Relaxed structures from a DFT study of the etch step (*Si)(*SiF)SiF2 + HF(g) → (*SiF)SiF3 + *SiH (HF breaking the Si-Si back bond; once the site has reacted with 1 F2) on Si(110), with one F on each top Si atom

They can include metastable forms, forms that only their symmetry keeps from distorting, and reference structures, such as a clean host or a free molecule. Many lattices were held, and may come from another functional. Learned potentials proposed many of the starting structures, and made any amorphous part.

A slab (15 F, 13 H and 60 Si atoms), relaxed in r2SCAN+rVV10 with the first 24 atoms held:
88
Lattice="11.531 0 0 0 10.8715 0 0 0 27.5" pbc="T T F"
H 0 0.874 6
H 3.844 0.874 6
H 7.687 0.874 6
H 1.922 3.203 6
H 5.766 3.203 6
H 9.609 3.203 6
H 0 6.309 6
H 3.844 6.309 6
H 7.687 6.309 6
H 1.922 8.639 6
H 5.766 8.639 6
H 9.609 8.639 6
Si 0 0 7.214
Si 3.844 0 7.214
Si 7.687 0 7.214
Si 1.922 4.077 7.214
Si 5.766 4.077 7.214
Si 9.609 4.077 7.214
Si 0 5.436 7.214
Si 3.844 5.436 7.214
Si 7.687 5.436 7.214
Si 1.922 9.513 7.214
Si 5.766 9.513 7.214
Si 9.609 9.513 7.214
Si 0.009 1.369 9.113
Si 3.843 1.355 9.141
Si 7.685 1.355 9.124
Si 1.928 2.722 9.125
Si 5.768 2.716 9.129
Si 9.606 2.709 9.122
Si 3.844 6.801 9.12
Si 7.684 6.801 9.123
Si 11.526 6.791 9.125
Si 1.915 8.147 9.115
Si 5.763 8.158 9.125
Si 9.611 8.159 9.14
Si 0.015 0.024 11.028
Si 1.933 4.087 11.04
Si 5.762 4.075 11.049
Si 9.599 4.078 11.031
Si 3.852 5.433 11.025
Si 7.69 5.436 11.035
Si 11.519 5.421 11.035
Si 1.912 9.495 11.032
Si 5.755 9.517 11.042
Si 9.63 9.547 11.049
Si 7.685 10.866 11.038
Si 3.823 10.854 11.061
Si 0.008 1.435 12.91
Si 5.735 2.673 12.933
Si 11.499 6.776 12.947
Si 7.733 6.876 12.884
Si 1.92 8.076 12.907
Si 3.819 1.285 13.022
Si 7.677 1.351 12.95
Si 1.954 2.744 12.965
Si 9.572 2.748 12.963
Si 3.874 6.741 12.963
Si 5.764 8.155 12.954
Si 9.648 8.238 12.998
Si 0.061 0.075 14.79
Si 1.852 9.428 14.795
Si 7.671 0.01 14.883
Si 1.891 4.123 14.882
Si 9.538 4.076 14.912
Si 3.841 5.449 14.945
Si 11.48 5.418 14.875
Si 5.792 9.49 14.893
Si 9.668 9.662 14.929
Si 3.786 10.696 14.942
Si 5.344 3.632 15.049
Si 8.025 5.886 14.975
F 4.449 2.484 15.718
F 6.594 5.946 15.691
F 6.67 3.523 15.927
F 8.833 6.934 15.863
F 0.154 0.995 16.104
F 3.854 6.543 16.105
F 1.733 8.514 16.106
F 7.593 0.946 16.185
F 9.54 3.115 16.191
F 1.839 3.186 16.203
F 11.52 6.34 16.186
F 5.9 8.567 16.2
F 3.588 0.38 16.438
F 9.869 9.048 16.394
H 3.328 3.517 17.537
F 3.902 4.244 17.623

A slab (15 F, 13 H and 60 Si atoms), relaxed in r2SCAN+rVV10 with the first 24 atoms held:
88
Lattice="11.531 0 0 0 10.8715 0 0 0 27.5" pbc="T T F"
H 0 0.874 6
H 3.844 0.874 6
H 7.687 0.874 6
H 1.922 3.203 6
H 5.766 3.203 6
H 9.609 3.203 6
H 0 6.309 6
H 3.844 6.309 6
H 7.687 6.309 6
H 1.922 8.639 6
H 5.766 8.639 6
H 9.609 8.639 6
Si 0 0 7.214
Si 3.844 0 7.214
Si 7.687 0 7.214
Si 1.922 4.077 7.214
Si 5.766 4.077 7.214
Si 9.609 4.077 7.214
Si 0 5.436 7.214
Si 3.844 5.436 7.214
Si 7.687 5.436 7.214
Si 1.922 9.513 7.214
Si 5.766 9.513 7.214
Si 9.609 9.513 7.214
Si 0.007 1.362 9.116
Si 3.851 1.36 9.123
Si 7.679 1.358 9.13
Si 1.93 2.719 9.12
Si 5.768 2.729 9.132
Si 9.606 2.715 9.129
Si 3.844 6.793 9.133
Si 7.681 6.794 9.122
Si 11.525 6.803 9.126
Si 5.763 8.149 9.116
Si 1.924 8.152 9.136
Si 9.598 8.158 9.135
Si 3.846 0.004 11.043
Si 1.935 4.103 11.022
Si 9.592 4.099 11.036
Si 3.881 5.42 11.043
Si 7.654 5.423 11.027
Si 11.528 5.437 11.04
Si 5.761 9.52 11.018
Si 9.593 9.539 11.045
Si 0.007 10.843 11.007
Si 7.664 0.029 11.073
Si 5.762 4.013 11.098
Si 1.941 9.493 11.072
Si 3.948 1.403 12.924
Si 11.501 1.39 12.855
Si 1.942 2.647 12.859
Si 9.538 2.685 12.91
Si 7.701 6.854 12.895
Si 7.536 1.432 12.97
Si 3.906 6.74 12.995
Si 0.006 6.805 12.956
Si 1.965 8.129 13.021
Si 5.765 8.189 12.954
Si 9.635 8.207 12.985
Si 5.714 2.955 13.197
Si 1.861 4.035 14.709
Si 3.856 0.03 14.841
Si 0.014 0.093 14.772
Si 9.583 3.993 14.844
Si 11.485 5.381 14.831
Si 7.668 0.032 14.875
Si 8.025 5.723 14.901
Si 5.765 9.53 14.885
Si 1.907 9.597 14.882
Si 9.642 9.633 14.889
Si 3.65 5.5 15.006
F 6.589 5.406 15.678
F 3.108 6.628 16.04
F 8.575 6.766 15.972
F 3.846 1.025 16.125
F 0.043 1.065 16.06
F 1.88 3.081 16.12
F 5.751 8.491 16.123
F 7.655 0.939 16.204
F 9.548 3.108 16.18
F 0.021 6.249 16.18
F 1.778 8.846 16.294
F 9.809 8.907 16.31
F 5.96 3.146 16.476
Si 5.1 4.458 16.541
H 2.922 3.245 16.915
F 3.738 3.557 17.449
F 5.422 5.274 17.843

A slab (15 F, 13 H and 60 Si atoms), relaxed in r2SCAN+rVV10 with the first 24 atoms held:
88
Lattice="11.531 0 0 0 10.8715 0 0 0 27.5" pbc="T T F"
H 0 0.874 6
H 3.844 0.874 6
H 7.687 0.874 6
H 1.922 3.203 6
H 5.766 3.203 6
H 9.609 3.203 6
H 0 6.309 6
H 3.844 6.309 6
H 7.687 6.309 6
H 1.922 8.639 6
H 5.766 8.639 6
H 9.609 8.639 6
Si 0 0 7.214
Si 3.844 0 7.214
Si 7.687 0 7.214
Si 1.922 4.077 7.214
Si 5.766 4.077 7.214
Si 9.609 4.077 7.214
Si 0 5.436 7.214
Si 3.844 5.436 7.214
Si 7.687 5.436 7.214
Si 1.922 9.513 7.214
Si 5.766 9.513 7.214
Si 9.609 9.513 7.214
Si 0.01 1.359 9.118
Si 3.851 1.358 9.125
Si 7.68 1.356 9.131
Si 1.93 2.716 9.114
Si 5.769 2.726 9.134
Si 9.609 2.711 9.129
Si 3.844 6.797 9.129
Si 7.683 6.795 9.119
Si 11.524 6.804 9.125
Si 1.923 8.153 9.136
Si 5.764 8.15 9.116
Si 9.599 8.161 9.136
Si 3.845 0 11.047
Si 1.933 4.104 11.005
Si 9.598 4.093 11.036
Si 3.877 5.42 11.033
Si 7.661 5.415 11.016
Si 11.529 5.438 11.037
Si 5.76 9.514 11.025
Si 9.6 9.546 11.047
Si 0.011 10.849 11.017
Si 7.663 0.026 11.076
Si 5.76 4.019 11.095
Si 1.94 9.489 11.078
Si 3.926 1.428 12.913
Si 11.509 1.4 12.869
Si 1.929 2.687 12.859
Si 9.539 2.691 12.921
Si 7.721 6.858 12.866
Si 5.762 8.153 12.945
Si 7.539 1.437 12.97
Si 3.901 6.705 13.004
Si 0.008 6.791 12.963
Si 1.971 8.113 13.02
Si 9.649 8.207 12.978
Si 5.711 2.955 13.195
Si 0.016 0.09 14.783
Si 1.859 3.987 14.778
Si 11.502 5.374 14.846
Si 3.866 10.864 14.778
Si 7.671 0.023 14.859
Si 9.578 3.997 14.862
Si 8.062 5.77 14.884
Si 5.78 9.51 14.858
Si 1.905 9.583 14.882
Si 9.647 9.632 14.882
Si 3.674 5.437 15.012
F 6.584 5.668 15.682
F 8.692 6.81 15.914
F 1.828 2.975 16.041
F 0.004 1.008 16.104
F 3.226 6.591 16.058
F 5.746 8.531 16.14
F 3.919 0.946 16.173
F 7.622 0.89 16.213
F 9.525 3.099 16.185
F 0.026 6.276 16.174
F 6.445 3.327 16.293
F 1.829 8.826 16.291
F 9.81 8.962 16.33
Si 5.302 4.418 16.374
H 4.048 2.213 16.695
F 4.182 3.105 17.131
F 5.372 5.133 17.774

A slab (15 F, 13 H and 60 Si atoms), relaxed in r2SCAN+rVV10 with the first 24 atoms held:
88
Lattice="11.531 0 0 0 10.8715 0 0 0 27.5" pbc="T T F"
H 0 0.874 6
H 3.844 0.874 6
H 7.687 0.874 6
H 1.922 3.203 6
H 5.766 3.203 6
H 9.609 3.203 6
H 0 6.309 6
H 3.844 6.309 6
H 7.687 6.309 6
H 1.922 8.639 6
H 5.766 8.639 6
H 9.609 8.639 6
Si 0 0 7.214
Si 3.844 0 7.214
Si 7.687 0 7.214
Si 1.922 4.077 7.214
Si 5.766 4.077 7.214
Si 9.609 4.077 7.214
Si 0 5.436 7.214
Si 3.844 5.436 7.214
Si 7.687 5.436 7.214
Si 1.922 9.513 7.214
Si 5.766 9.513 7.214
Si 9.609 9.513 7.214
Si 0.012 1.367 9.113
Si 3.842 1.36 9.123
Si 7.687 1.363 9.126
Si 1.929 2.728 9.123
Si 5.765 2.723 9.131
Si 9.613 2.718 9.128
Si 3.842 6.79 9.145
Si 7.682 6.798 9.116
Si 11.527 6.792 9.126
Si 1.916 8.147 9.138
Si 5.76 8.147 9.114
Si 9.609 8.15 9.125
Si 0.013 0.001 11.015
Si 1.93 4.102 11.03
Si 9.599 4.099 11.034
Si 7.684 5.446 11.031
Si 5.756 9.509 11.019
Si 9.627 9.533 11.024
Si 3.82 10.834 11.012
Si 7.684 10.854 11.029
Si 5.763 4.075 11.059
Si 0.001 5.447 11.055
Si 3.853 5.446 11.087
Si 1.913 9.476 11.082
Si 3.804 1.298 12.92
Si 11.499 1.425 12.871
Si 5.72 2.63 12.911
Si 1.921 2.719 12.912
Si 9.548 2.727 12.932
Si 7.744 6.882 12.887
Si 5.778 8.171 12.944
Si 7.661 1.308 12.96
Si 0.02 6.794 12.99
Si 9.664 8.219 12.963
Si 3.891 6.763 13.052
Si 1.952 8.157 13.064
H 5.631 3.405 14.17
Si 11.501 0.135 14.793
Si 1.899 4.03 14.848
Si 9.568 4.048 14.874
Si 11.499 5.371 14.876
Si 7.914 5.694 14.879
Si 5.741 9.494 14.879
Si 1.85 9.64 14.943
Si 9.649 9.596 14.894
Si 7.66 10.843 14.918
Si 3.841 10.87 14.89
F 6.449 5.117 15.183
Si 3.528 5.688 15.156
F 2.72 6.898 15.873
F 3.934 0.994 16.144
F 11.477 1.097 16.079
F 1.932 3.038 16.111
F 8.187 6.717 16.061
F 5.683 8.452 16.109
F 7.606 0.966 16.175
F 9.494 3.125 16.18
F 11.464 6.282 16.196
F 9.835 8.738 16.232
F 1.627 9.017 16.4
F 5.277 3.447 16.858
Si 4.681 4.894 17.042
F 5.781 5.827 17.669
F 3.511 4.791 18.097

A slab (15 F, 13 H and 60 Si atoms), relaxed in r2SCAN+rVV10 with the first 24 atoms held:
88
Lattice="11.531 0 0 0 10.8715 0 0 0 27.5" pbc="T T F"
H 0 0.874 6
H 3.844 0.874 6
H 7.687 0.874 6
H 1.922 3.203 6
H 5.766 3.203 6
H 9.609 3.203 6
H 0 6.309 6
H 3.844 6.309 6
H 7.687 6.309 6
H 1.922 8.639 6
H 5.766 8.639 6
H 9.609 8.639 6
Si 0 0 7.214
Si 3.844 0 7.214
Si 7.687 0 7.214
Si 1.922 4.077 7.214
Si 5.766 4.077 7.214
Si 9.609 4.077 7.214
Si 0 5.436 7.214
Si 3.844 5.436 7.214
Si 7.687 5.436 7.214
Si 1.922 9.513 7.214
Si 5.766 9.513 7.214
Si 9.609 9.513 7.214
Si 0.004 1.366 9.117
Si 3.842 1.355 9.137
Si 7.691 1.355 9.126
Si 1.926 2.722 9.125
Si 5.77 2.713 9.118
Si 9.607 2.717 9.126
Si 3.846 6.805 9.12
Si 7.686 6.793 9.137
Si 11.522 6.789 9.125
Si 1.91 8.141 9.109
Si 5.77 8.156 9.124
Si 9.609 8.157 9.143
Si 0.008 0.013 11.031
Si 1.933 4.095 11.032
Si 5.758 4.081 11.024
Si 9.601 4.085 11.037
Si 3.854 5.442 11.029
Si 11.521 5.429 11.043
Si 1.906 9.484 11.024
Si 5.772 9.52 11.038
Si 3.82 10.826 11.035
Si 7.701 10.867 11.045
Si 7.688 5.442 11.069
Si 9.63 9.523 11.07
Si 5.684 2.622 12.849
Si 7.672 1.372 12.949
Si 11.529 1.431 12.906
Si 1.948 2.735 12.938
Si 1.921 8.084 12.912
Si 3.785 1.259 12.977
Si 9.578 2.77 12.975
Si 3.891 6.774 12.963
Si 7.717 6.846 12.963
Si 11.514 6.766 12.972
Si 5.781 8.18 12.964
Si 9.642 8.219 13.036
Si 0.071 0.082 14.797
Si 1.867 9.44 14.798
Si 7.667 0.036 14.883
Si 5.453 3.628 14.93
Si 2.006 4.084 14.867
Si 9.653 4.093 14.937
Si 0.078 5.397 14.897
Si 3.944 5.433 14.904
Si 5.778 9.525 14.9
Si 9.664 9.69 14.947
Si 3.778 10.742 14.929
Si 8.13 5.893 15.081
F 6.962 3.569 15.477
F 9.023 6.996 15.812
F 4.751 2.593 15.91
F 6.803 5.955 15.964
F 0.173 1.015 16.097
F 1.788 8.517 16.107
F 7.607 0.974 16.202
F 1.989 3.147 16.167
F 9.628 3.079 16.178
F 0.134 6.321 16.205
F 3.937 6.387 16.186
F 5.864 8.575 16.189
F 3.558 0.532 16.368
F 9.825 9.163 16.451
H 7.689 2.435 17.587
F 7.417 3.106 18.164

A slab (15 F, 13 H and 60 Si atoms), relaxed in r2SCAN+rVV10 with the first 24 atoms held:
88
Lattice="11.531 0 0 0 10.8715 0 0 0 27.5" pbc="T T F"
H 0 0.874 6
H 3.844 0.874 6
H 7.687 0.874 6
H 1.922 3.203 6
H 5.766 3.203 6
H 9.609 3.203 6
H 0 6.309 6
H 3.844 6.309 6
H 7.687 6.309 6
H 1.922 8.639 6
H 5.766 8.639 6
H 9.609 8.639 6
Si 0 0 7.214
Si 3.844 0 7.214
Si 7.687 0 7.214
Si 1.922 4.077 7.214
Si 5.766 4.077 7.214
Si 9.609 4.077 7.214
Si 0 5.436 7.214
Si 3.844 5.436 7.214
Si 7.687 5.436 7.214
Si 1.922 9.513 7.214
Si 5.766 9.513 7.214
Si 9.609 9.513 7.214
Si 0.01 1.369 9.112
Si 3.844 1.355 9.141
Si 7.685 1.355 9.124
Si 1.929 2.722 9.125
Si 5.769 2.716 9.131
Si 9.608 2.709 9.122
Si 3.845 6.8 9.12
Si 7.684 6.801 9.123
Si 11.527 6.792 9.125
Si 1.916 8.148 9.116
Si 5.763 8.158 9.125
Si 9.611 8.159 9.14
Si 0.016 0.024 11.028
Si 1.933 4.086 11.04
Si 9.599 4.077 11.03
Si 3.853 5.43 11.025
Si 7.691 5.437 11.034
Si 11.52 5.42 11.035
Si 1.914 9.496 11.033
Si 5.755 9.516 11.043
Si 9.631 9.549 11.047
Si 7.684 10.865 11.038
Si 5.764 4.074 11.054
Si 3.825 10.856 11.063
Si 0.009 1.434 12.91
Si 5.74 2.676 12.945
Si 11.501 6.775 12.946
Si 7.74 6.879 12.881
Si 1.922 8.075 12.908
Si 3.822 1.286 13.027
Si 7.679 1.348 12.953
Si 1.955 2.744 12.966
Si 9.573 2.745 12.962
Si 3.874 6.739 12.962
Si 5.767 8.151 12.953
Si 9.652 8.239 12.994
Si 0.061 0.073 14.791
Si 1.852 9.428 14.797
Si 7.675 0.006 14.884
Si 1.879 4.125 14.882
Si 9.529 4.073 14.91
Si 3.83 5.449 14.945
Si 11.469 5.42 14.874
Si 5.795 9.485 14.892
Si 9.671 9.657 14.926
Si 3.79 10.69 14.943
Si 8.019 5.883 14.97
Si 5.331 3.632 15.064
F 4.416 2.486 15.71
F 6.574 5.933 15.659
F 8.808 6.923 15.882
F 6.638 3.515 15.968
F 0.149 0.991 16.107
F 3.845 6.548 16.102
F 1.73 8.513 16.108
F 7.6 0.943 16.185
F 9.534 3.115 16.19
F 1.822 3.187 16.203
F 11.509 6.34 16.186
F 5.903 8.56 16.198
F 3.599 0.367 16.442
F 9.876 9.03 16.386
H 3.291 3.532 17.533
F 3.872 4.253 17.623

A slab (15 F, 13 H and 60 Si atoms), relaxed in r2SCAN+rVV10 with the first 24 atoms held:
88
Lattice="11.531 0 0 0 10.8715 0 0 0 27.5" pbc="T T F"
H 0 0.874 6
H 3.844 0.874 6
H 7.687 0.874 6
H 1.922 3.203 6
H 5.766 3.203 6
H 9.609 3.203 6
H 0 6.309 6
H 3.844 6.309 6
H 7.687 6.309 6
H 1.922 8.639 6
H 5.766 8.639 6
H 9.609 8.639 6
Si 0 0 7.214
Si 3.844 0 7.214
Si 7.687 0 7.214
Si 1.922 4.077 7.214
Si 5.766 4.077 7.214
Si 9.609 4.077 7.214
Si 0 5.436 7.214
Si 3.844 5.436 7.214
Si 7.687 5.436 7.214
Si 1.922 9.513 7.214
Si 5.766 9.513 7.214
Si 9.609 9.513 7.214
Si 0.012 1.367 9.113
Si 3.842 1.36 9.121
Si 7.689 1.363 9.126
Si 1.929 2.727 9.123
Si 5.766 2.722 9.131
Si 9.614 2.719 9.128
Si 3.842 6.789 9.145
Si 7.682 6.798 9.117
Si 11.529 6.791 9.126
Si 1.917 8.145 9.137
Si 5.761 8.146 9.114
Si 9.61 8.149 9.123
Si 0.015 0 11.015
Si 1.931 4.099 11.032
Si 9.601 4.099 11.034
Si 7.685 5.444 11.031
Si 5.759 9.509 11.018
Si 9.629 9.53 11.023
Si 3.822 10.832 11.008
Si 7.688 10.855 11.03
Si 5.764 4.073 11.059
Si 0.003 5.445 11.054
Si 3.853 5.444 11.088
Si 1.915 9.475 11.08
Si 3.805 1.295 12.915
Si 11.5 1.422 12.872
Si 5.72 2.627 12.91
Si 1.923 2.717 12.916
Si 9.551 2.726 12.932
Si 7.743 6.878 12.888
Si 5.781 8.171 12.941
Si 7.662 1.308 12.963
Si 0.023 6.794 12.988
Si 3.893 6.766 13.048
Si 9.665 8.215 12.961
Si 1.954 8.16 13.064
H 5.622 3.402 14.169
Si 11.501 0.132 14.794
Si 3.846 0.001 14.887
Si 1.902 4.031 14.851
Si 9.573 4.049 14.872
Si 11.503 5.373 14.874
Si 7.914 5.69 14.88
Si 5.743 9.493 14.876
Si 1.855 9.644 14.947
Si 9.649 9.592 14.891
Si 7.662 10.84 14.919
F 6.461 5.091 15.194
Si 3.527 5.694 15.153
F 2.704 6.903 15.857
F 3.948 1.003 16.136
F 11.467 1.1 16.075
F 1.935 3.046 16.12
F 8.18 6.715 16.061
F 5.678 8.449 16.104
F 7.613 0.958 16.181
F 9.492 3.129 16.18
F 11.464 6.285 16.193
F 9.832 8.729 16.226
F 1.631 9.025 16.406
F 5.241 3.462 16.88
Si 4.673 4.922 17.049
F 5.791 5.84 17.666
F 3.499 4.858 18.102

A slab (15 F, 13 H and 60 Si atoms), relaxed in r2SCAN+rVV10 with the first 24 atoms held:
88
Lattice="11.531 0 0 0 10.8715 0 0 0 27.5" pbc="T T F"
H 0 0.874 6
H 3.844 0.874 6
H 7.687 0.874 6
H 1.922 3.203 6
H 5.766 3.203 6
H 9.609 3.203 6
H 0 6.31 6
H 3.844 6.31 6
H 7.687 6.31 6
H 1.922 8.639 6
H 5.766 8.639 6
H 9.609 8.639 6
Si 0 0 7.214
Si 3.844 0 7.214
Si 7.687 0 7.214
Si 1.922 4.077 7.214
Si 5.766 4.077 7.214
Si 9.609 4.077 7.214
Si 0 5.436 7.214
Si 3.844 5.436 7.214
Si 7.687 5.436 7.214
Si 1.922 9.513 7.214
Si 5.766 9.513 7.214
Si 9.609 9.513 7.214
Si 0.012 1.367 9.113
Si 3.842 1.36 9.121
Si 7.688 1.363 9.127
Si 1.929 2.728 9.124
Si 5.766 2.723 9.131
Si 9.614 2.719 9.128
Si 3.842 6.79 9.145
Si 7.682 6.798 9.117
Si 11.528 6.791 9.126
Si 1.917 8.146 9.138
Si 5.76 8.146 9.114
Si 9.61 8.149 9.123
Si 0.013 0 11.015
Si 1.93 4.1 11.033
Si 9.6 4.099 11.035
Si 7.684 5.444 11.032
Si 5.758 9.509 11.018
Si 9.628 9.531 11.023
Si 3.821 10.833 11.007
Si 7.686 10.855 11.03
Si 5.763 4.074 11.059
Si 0.002 5.447 11.056
Si 3.852 5.445 11.088
Si 1.913 9.476 11.081
Si 3.803 1.295 12.914
Si 11.498 1.423 12.872
Si 5.718 2.627 12.909
Si 1.921 2.717 12.917
Si 9.549 2.726 12.933
Si 7.742 6.879 12.889
Si 5.779 8.172 12.942
Si 7.661 1.308 12.961
Si 0.022 6.795 12.99
Si 3.891 6.767 13.048
Si 9.664 8.215 12.961
Si 1.953 8.163 13.066
H 5.621 3.401 14.169
Si 11.5 0.133 14.794
Si 3.846 0.003 14.888
Si 1.901 4.031 14.853
Si 9.569 4.049 14.873
Si 11.501 5.371 14.877
Si 7.91 5.69 14.881
Si 5.742 9.494 14.877
Si 1.855 9.646 14.948
Si 9.649 9.592 14.891
Si 7.662 10.841 14.917
F 6.455 5.094 15.193
Si 3.524 5.697 15.153
F 2.698 6.906 15.855
F 3.95 1.007 16.135
F 11.465 1.103 16.074
F 1.935 3.048 16.125
F 8.178 6.712 16.064
F 5.679 8.453 16.106
F 7.612 0.958 16.18
F 9.487 3.13 16.182
F 11.463 6.28 16.198
F 9.828 8.729 16.226
F 1.63 9.03 16.408
F 5.239 3.477 16.902
Si 4.668 4.937 17.057
F 5.78 5.866 17.667
F 3.494 4.879 18.111
